Relaxed surfaces of BrI3Cu4 (I-42m)

Miller indices refer to the conventional cell with roughly a = 5.9 Å, c = 11.9 Å. A slab's termination, or an adsorbate's site, needn't be the most stable one. Unless it was free, the lattice is the bulk crystal's, which may come from another functional.

A (110) slab (3 Br, 12 Cu and 9 I atoms), relaxed in r2SCAN with the first 8 atoms held:
24
Lattice="7.2667 0 0 -2.4171 6.8529 0 0 0 24.8383" pbc="T T F"
I 0 0 11.338
Cu 0.07 2.601 11.338
Br 2.425 3.426 11.338
Cu 2.42 5.922 11.338
I 3.633 0 13.436
Cu 3.605 2.591 13.372
I -1.209 3.426 13.436
Cu -1.237 6.018 13.501
I 2.483 3.385 6.948
Br -2.387 6.832 7.109
Cu 0.508 2.169 7.94
Cu 2.973 5.652 7.94
Cu -1.299 6.062 9.128
Cu 3.483 2.677 9.2
I 3.607 0.027 9.258
I 6.024 3.443 9.258
Br 7.216 0.036 15.487
I 2.381 3.457 15.477
Cu -0.121 2.587 15.642
Cu 2.369 6.106 15.642
Cu 4.123 2.225 16.839
Cu -0.832 5.731 16.798
I -1.166 3.433 17.816
I 1.224 6.811 17.816

A (102) slab (5 Br, 20 Cu and 15 I atoms), relaxed in r2SCAN:
40
Lattice="5.9364 0 0 0 16.7839 0 0 0 22.7891" pbc="T T F"
I 2.905 2.048 7.026
I 2.954 6.363 6.953
I 2.916 14.693 6.993
Br 2.943 10.486 7.214
Cu 2.014 4.241 7.927
Cu 2.001 8.441 8.014
Cu 2.036 12.548 7.979
Cu 1.877 16.75 8.055
Cu 4.308 2.054 9.169
Cu 4.14 6.268 9.223
Cu 4.23 14.688 9.181
I 5.81 4.209 9.287
I 5.789 8.369 9.333
Cu 4.257 10.513 9.255
I 5.835 12.605 9.339
Br 5.769 16.759 9.304
Cu 1.337 0.004 11.262
I 2.872 2.099 11.338
Cu 1.419 4.255 11.382
Br 2.875 6.292 11.395
Cu 1.419 8.33 11.407
I 2.869 14.684 11.395
I 2.872 10.486 11.451
Cu 1.337 12.58 11.527
Cu 4.257 2.072 13.534
I 5.789 4.216 13.456
I 5.81 8.376 13.502
Br 5.769 12.61 13.485
I 5.835 16.763 13.45
Cu 4.14 6.317 13.567
Cu 4.308 10.531 13.62
Cu 4.23 14.68 13.608
Cu 1.877 12.619 14.734
Cu 2.036 0.036 14.81
Cu 2.001 4.143 14.775
Cu 2.014 8.344 14.862
Br 2.943 2.098 15.576
I 2.954 6.221 15.836
I 2.905 10.537 15.763
I 2.916 14.675 15.797

A (110) slab (3 Br, 12 Cu and 9 I atoms), relaxed in r2SCAN:
24
Lattice="7.2667 0 0 -2.4171 6.8529 0 0 0 26.8729" pbc="T T F"
I -1.067 3.706 6.841
Cu 5.272 5.115 8.62
Cu -0.079 3.583 9.143
I 2.515 3.414 9.16
Br -0.026 0.431 9.352
Cu 3.159 5.692 9.958
Cu -1.386 5.869 11.041
Cu 3.554 2.546 11.347
I 1.187 6.786 11.307
I 6.065 3.347 11.425
Cu 0.22 2.486 13.436
Br 2.486 3.405 13.436
Cu 2.428 5.946 13.436
I -2.364 6.77 13.436
I 6.065 3.347 15.448
Cu 3.554 2.546 15.526
I 1.187 6.786 15.566
Cu -1.386 5.869 15.832
Cu 3.159 5.692 16.915
Br -0.026 0.431 17.521
I 2.515 3.414 17.712
Cu -0.079 3.583 17.73
Cu 5.272 5.115 18.253
I -1.067 3.706 20.032

A (001) slab (3 Br, 12 Cu and 9 I atoms), relaxed in r2SCAN with the first 14 atoms held:
24
Lattice="5.9364 0 0 0 5.9364 0 0 0 32.075" pbc="T T F"
I 2.968 0 11.551
I 0 2.968 11.551
Cu 4.407 1.529 13.072
Cu 1.529 4.407 13.072
I 0 0 14.517
Br 2.968 2.968 14.517
Cu 1.529 1.529 15.963
Cu 4.407 4.407 15.963
I 2.968 0 17.483
I 0 2.968 17.483
Cu 4.498 1.439 19.003
Cu 1.439 4.498 19.003
Br 0 0 20.449
I 2.968 2.968 20.449
Br 5.57 0.367 8.542
I 2.9 3.037 8.519
Cu 1.205 4.731 8.999
Cu 1.447 1.319 9.933
Cu 4.617 4.489 9.933
Cu 1.508 1.485 22.068
Cu 4.451 4.429 22.068
Cu 0.889 5.047 22.721
I 3.061 0.058 23.554
I 5.879 2.875 23.554
